Relaxed point defects in Zn2CuAlS4 (Pmn21)

Each is one defect in a periodic cell, named by the atoms that it adds and removes. Nearby atoms may have rearranged, and its site needn't be the most stable one. Unless it was free, the lattice is the bulk crystal's, which may come from another functional.

Ni in place of one Cu atom (Al8Cu7NiS32Zn16, charge +1, atomic moments summing to 1.8 μB), relaxed in r2SCAN:
64
Lattice="7.5333 6.5064 -6.1994 7.5333 -6.5064 -6.1994 -7.5333 6.5064 -6.1994" pbc="T T T"
S 7.536 4.357 -16.359
S 5.667 7.655 -16.287
Zn 5.66 5.406 -15.497
S 3.78 2.151 -13.255
S 11.29 2.152 -13.256
S 3.765 8.657 -13.251
S 7.535 2.234 -13.192
S 1.876 5.387 -13.155
S 5.669 5.383 -13.165
Zn 1.883 1.092 -12.452
Zn 13.188 1.091 -12.455
Zn 5.662 1.091 -12.404
Zn 9.409 1.091 -12.404
Cu 3.774 4.288 -12.391
Al 7.535 4.349 -12.412
Zn 1.871 7.597 -12.403
Zn 5.614 7.568 -12.378
S 0.002 4.298 -10.166
S 7.535 4.359 -10.151
S 3.756 -2.226 -10.089
S 11.315 -2.226 -10.089
S 7.536 -2.144 -10.142
S 5.619 1.112 -10.062
S 9.451 1.112 -10.062
S 1.867 1.15 -10.083
S 3.772 4.281 -10.096
S -1.88 7.614 -10.062
S 1.884 7.615 -10.063
S 5.632 7.636 -10.058
Zn 1.878 -1.1 -9.297
Zn 5.641 -1.097 -9.294
Zn 9.43 -1.097 -9.294
Al 3.78 2.177 -9.306
Cu 7.535 2.205 -9.308
Al 11.29 2.178 -9.307
Zn -1.9 5.415 -9.295
Zn 1.903 5.416 -9.295
Zn 5.652 5.425 -9.299
Cu 0.002 8.734 -9.291
Al 3.752 8.659 -9.319
Ni -0.002 2.207 -9.22
S 3.774 2.151 -7.051
S 7.536 -4.277 -7.01
S 1.869 -1.124 -6.965
S 5.662 -1.119 -6.956
S 7.536 2.236 -7.005
S -5.659 5.384 -6.961
S -1.876 5.384 -6.963
S 1.88 5.385 -6.963
S 5.664 5.382 -6.962
S 0.005 2.243 -6.916
Al 7.535 -2.159 -6.265
Cu 3.764 -2.219 -6.192
Zn 1.926 1.061 -6.176
Zn 5.667 1.09 -6.203
Cu -3.768 4.286 -6.182
Cu 3.771 4.287 -6.182
Al 0.002 4.41 -6.193
Al 7.536 4.353 -6.227
S 3.765 -2.225 -3.897
S 1.906 1.13 -3.857
Zn 1.884 -1.081 -3.099
Cu 0.002 2.217 -3.105
Al 3.786 2.152 -3.119

Ni in place of one Cu atom (Al8Cu7NiS32Zn16, charge +3, atomic moments summing to 3.5 μB), relaxed in r2SCAN:
64
Lattice="7.5333 6.5064 -6.1994 7.5333 -6.5064 -6.1994 -7.5333 6.5064 -6.1994" pbc="T T T"
S 7.535 4.357 -16.341
S 5.58 7.639 -16.247
Zn 5.644 5.393 -15.486
S 3.77 2.161 -13.249
S 7.536 2.241 -13.197
S 11.304 2.163 -13.246
S 5.665 5.399 -13.158
S 3.76 8.666 -13.234
S 1.866 5.377 -13.146
Zn 1.893 1.084 -12.431
Zn 5.661 1.104 -12.397
Zn 9.411 1.105 -12.399
Zn 13.179 1.087 -12.419
Cu 3.769 4.296 -12.408
Al 7.535 4.354 -12.406
Zn 1.873 7.594 -12.397
Zn 5.645 7.597 -12.402
S 7.535 -2.155 -10.159
S 3.771 -2.231 -10.096
S 11.302 -2.225 -10.095
S 1.975 1.113 -10.064
S 5.663 1.112 -10.061
S 9.412 1.114 -10.062
S -0.005 4.311 -10.109
S 3.777 4.285 -10.1
S 7.536 4.35 -10.139
S -1.889 7.615 -10.062
S 1.892 7.613 -10.061
S 5.649 7.633 -10.066
Ni 0.018 2.126 -9.381
Zn 1.896 -1.123 -9.284
Zn 5.648 -1.098 -9.29
Zn 9.421 -1.096 -9.29
Al 3.832 2.181 -9.295
Cu 7.537 2.223 -9.294
Al 11.242 2.185 -9.293
Zn -1.914 5.419 -9.283
Zn 1.911 5.415 -9.284
Zn 5.651 5.423 -9.303
Cu 0.002 8.716 -9.3
Al 3.764 8.662 -9.315
S -0.005 2.239 -7.061
S 7.535 -4.291 -6.995
S 1.871 -1.106 -6.957
S 3.776 2.161 -7.036
S 7.535 2.231 -6.988
S -5.659 5.386 -6.964
S -1.876 5.4 -6.951
S 1.878 5.4 -6.952
S 5.663 5.39 -6.961
S 5.669 -1.13 -6.947
Cu 3.766 -2.208 -6.207
Al 7.534 -2.177 -6.209
Zn 1.887 1.095 -6.207
Zn 5.663 1.087 -6.199
Cu -3.767 4.3 -6.201
Cu 3.77 4.302 -6.201
Al 0.001 4.369 -6.226
Al 7.535 4.351 -6.206
S 3.757 -2.219 -3.9
S 1.889 1.131 -3.87
Zn 1.885 -1.08 -3.105
Cu 0.002 2.224 -3.103
Al 3.774 2.16 -3.118

Ni in place of one Cu atom (Al8Cu7NiS32Zn16, atomic moments summing to 1 μB), relaxed in r2SCAN:
64
Lattice="7.5333 6.5064 -6.1994 7.5333 -6.5064 -6.1994 -7.5333 6.5064 -6.1994" pbc="T T T"
S 7.535 4.368 -16.35
S 5.637 7.663 -16.264
Zn 5.647 5.441 -15.505
S 3.776 2.147 -13.254
S 11.295 2.147 -13.254
S 3.766 8.654 -13.252
S 7.536 2.239 -13.19
S 1.866 5.382 -13.16
S 5.666 5.393 -13.164
Zn 1.883 1.095 -12.402
Zn 5.661 1.084 -12.404
Zn 9.41 1.084 -12.404
Zn 13.188 1.094 -12.403
Cu 3.772 4.288 -12.39
Al 7.536 4.361 -12.419
Zn 1.878 7.595 -12.404
Zn 5.652 7.6 -12.391
S 7.536 -2.147 -10.153
S 7.536 4.364 -10.155
S 3.76 -2.23 -10.09
S 11.311 -2.231 -10.09
S 5.64 1.117 -10.065
S 9.43 1.117 -10.065
S 1.901 1.156 -10.065
S 0.002 4.296 -10.149
S 3.779 4.275 -10.094
S -1.885 7.614 -10.064
S 1.89 7.613 -10.064
S 5.626 7.633 -10.056
Zn 1.888 -1.066 -9.306
Zn 5.645 -1.092 -9.301
Zn 9.426 -1.091 -9.301
Ni 0.002 2.188 -9.259
Al 3.779 2.156 -9.315
Cu 7.535 2.222 -9.291
Al 11.292 2.156 -9.315
Zn -1.884 5.397 -9.307
Zn 1.887 5.397 -9.307
Zn 5.649 5.424 -9.299
Cu 0.002 8.734 -9.289
Al 3.752 8.658 -9.317
S 3.772 2.147 -7.052
S 7.535 -4.282 -7.007
S 1.872 -1.114 -6.965
S 5.672 -1.124 -6.96
S 0.002 2.233 -6.975
S 7.536 2.239 -6.992
S -5.663 5.39 -6.96
S -1.866 5.38 -6.967
S 1.87 5.38 -6.967
S 5.667 5.39 -6.96
Cu 3.766 -2.218 -6.19
Al 7.535 -2.17 -6.224
Zn 1.885 1.093 -6.192
Zn 5.661 1.088 -6.205
Cu -3.766 4.287 -6.186
Cu 3.77 4.287 -6.186
Al 0.002 4.358 -6.216
Al 7.535 4.36 -6.217
S 3.759 -2.232 -3.895
S 1.911 1.127 -3.857
Zn 1.889 -1.082 -3.099
Cu 0.002 2.217 -3.1
Al 3.785 2.151 -3.117

Ni in place of one Cu atom (Al20Cu19NiS80Zn40, charge -1), relaxed in r2SCAN:
160
Lattice="15.0665 0 0 7.5333 -6.5064 -12.3987 7.5333 13.0129 -6.1994" pbc="T T T"
S 18.828 4.279 -16.282
S 26.377 4.281 -16.281
S 15.07 4.36 -16.345
S 22.602 4.363 -16.346
S 24.516 7.639 -16.251
S 20.686 7.636 -16.248
S 16.875 7.68 -16.224
S 28.327 7.679 -16.225
Cu 15.068 2.223 -15.48
Al 18.833 2.16 -15.511
Cu 22.601 2.219 -15.482
Al 26.365 2.162 -15.511
Zn 20.706 5.425 -15.5
Zn 24.497 5.431 -15.508
Zn 13.196 5.479 -15.509
Zn 16.949 5.48 -15.511
S 15.069 8.737 -13.254
S 11.301 -4.36 -13.242
S 18.838 -4.356 -13.244
S 15.071 -4.276 -13.182
S 22.6 -4.268 -13.192
S 9.398 -1.121 -13.152
S 13.201 -1.122 -13.155
S 16.935 -1.12 -13.154
S 20.736 -1.119 -13.152
S 11.296 2.153 -13.246
S 15.06 2.236 -13.184
S 18.827 2.153 -13.245
S 22.595 2.236 -13.186
S 13.199 5.397 -13.157
S 16.933 5.391 -13.16
S 20.728 5.384 -13.158
S 24.468 5.383 -13.163
S 18.826 8.652 -13.247
S 22.603 8.737 -13.183
S 26.377 8.654 -13.245
Zn 13.191 -5.416 -12.384
Zn 16.958 -5.417 -12.386
Cu 11.299 -2.215 -12.377
Al 15.068 -2.154 -12.408
Cu 18.838 -2.213 -12.375
Al 22.6 -2.161 -12.369
Zn 9.406 1.086 -12.392
Zn 13.181 1.09 -12.395
Zn 16.937 1.092 -12.394
Zn 20.713 1.087 -12.393
Cu 11.308 4.3 -12.382
Cu 18.823 4.298 -12.378
Al 15.065 4.37 -12.422
Al 22.598 4.358 -12.414
Zn 13.234 7.627 -12.406
Zn 16.903 7.618 -12.411
Zn 20.711 7.6 -12.406
Zn 24.496 7.596 -12.406
Zn 9.401 -5.4 -12.341
Zn 20.731 -5.403 -12.343
S 15.067 10.864 -10.151
S 7.533 -2.234 -10.12
S 11.292 -2.236 -10.085
S 18.837 -2.239 -10.085
S 15.065 -2.15 -10.145
S 9.426 1.111 -10.057
S 13.164 1.118 -10.055
S 16.966 1.115 -10.053
S 20.702 1.11 -10.057
S 11.301 4.27 -10.085
S 18.83 4.269 -10.082
S 15.066 4.355 -10.148
S 22.6 4.358 -10.145
S 9.432 7.629 -10.059
S 13.169 7.629 -10.05
S 16.964 7.627 -10.054
S 20.701 7.629 -10.058
S 11.298 10.779 -10.087
S 18.833 10.779 -10.09
S 22.597 10.868 -10.148
Al 11.242 -4.367 -9.318
Al 18.895 -4.37 -9.316
Cu 15.067 -4.296 -9.281
Zn 9.379 -1.131 -9.306
Zn 13.163 -1.101 -9.304
Zn 16.969 -1.106 -9.299
Zn 20.749 -1.134 -9.307
Al 11.289 2.143 -9.315
Al 18.841 2.142 -9.314
Cu 7.531 2.211 -9.283
Cu 15.066 2.213 -9.284
Zn 9.423 5.419 -9.299
Zn 13.178 5.419 -9.3
Zn 16.952 5.421 -9.3
Zn 20.708 5.416 -9.299
Al 11.303 8.656 -9.31
Cu 15.068 8.728 -9.278
Al 18.829 8.656 -9.312
Cu 22.601 8.726 -9.28
Ni 7.537 -4.261 -9.233
S 5.673 -1.12 -6.96
S 9.396 -1.12 -6.96
S 13.2 -1.123 -6.96
S 16.938 -1.124 -6.957
S 7.535 2.238 -6.987
S 11.304 2.154 -7.048
S 15.069 2.235 -6.989
S 18.834 2.152 -7.046
S 9.399 5.388 -6.958
S 13.199 5.385 -6.957
S 16.933 5.385 -6.958
S 20.732 5.389 -6.957
S 7.528 8.746 -6.984
S 11.291 8.662 -7.042
S 15.06 8.743 -6.98
S 18.829 8.66 -7.044
S 9.401 11.906 -6.956
S 13.2 11.896 -6.962
S 16.937 11.894 -6.962
S 20.734 11.904 -6.954
Al 7.535 -2.192 -6.233
Cu 11.293 -2.217 -6.19
Al 15.068 -2.153 -6.215
Cu 18.845 -2.216 -6.186
Zn 5.658 1.079 -6.203
Zn 9.415 1.081 -6.203
Zn 13.19 1.086 -6.199
Zn 16.948 1.086 -6.197
Cu 11.298 4.294 -6.178
Cu 18.832 4.293 -6.179
Al 7.533 4.355 -6.21
Al 15.067 4.355 -6.208
Zn 9.4 7.599 -6.193
Zn 13.178 7.597 -6.196
Zn 16.937 7.597 -6.197
Zn 20.717 7.601 -6.194
Cu 11.298 10.809 -6.178
Cu 18.839 10.806 -6.178
Al 7.535 10.874 -6.206
Al 15.067 10.87 -6.212
S 5.633 1.123 -3.861
S 9.433 1.124 -3.861
S 13.166 1.121 -3.861
S 16.966 1.123 -3.859
S 11.304 4.273 -3.886
S 18.833 4.272 -3.886
S 7.536 4.357 -3.944
S 15.07 4.356 -3.946
S 5.633 7.628 -3.854
S 9.432 7.625 -3.854
S 13.166 7.626 -3.856
S 16.966 7.626 -3.858
Zn 5.65 -1.091 -3.107
Zn 9.417 -1.09 -3.108
Zn 13.173 -1.088 -3.09
Zn 16.955 -1.087 -3.092
Al 3.768 2.15 -3.102
Cu 7.532 2.213 -3.077
Al 11.301 2.151 -3.105
Cu 15.064 2.214 -3.077
Zn 5.646 5.416 -3.095
Zn 9.428 5.415 -3.092
Zn 13.185 5.415 -3.085
Zn 16.957 5.415 -3.085
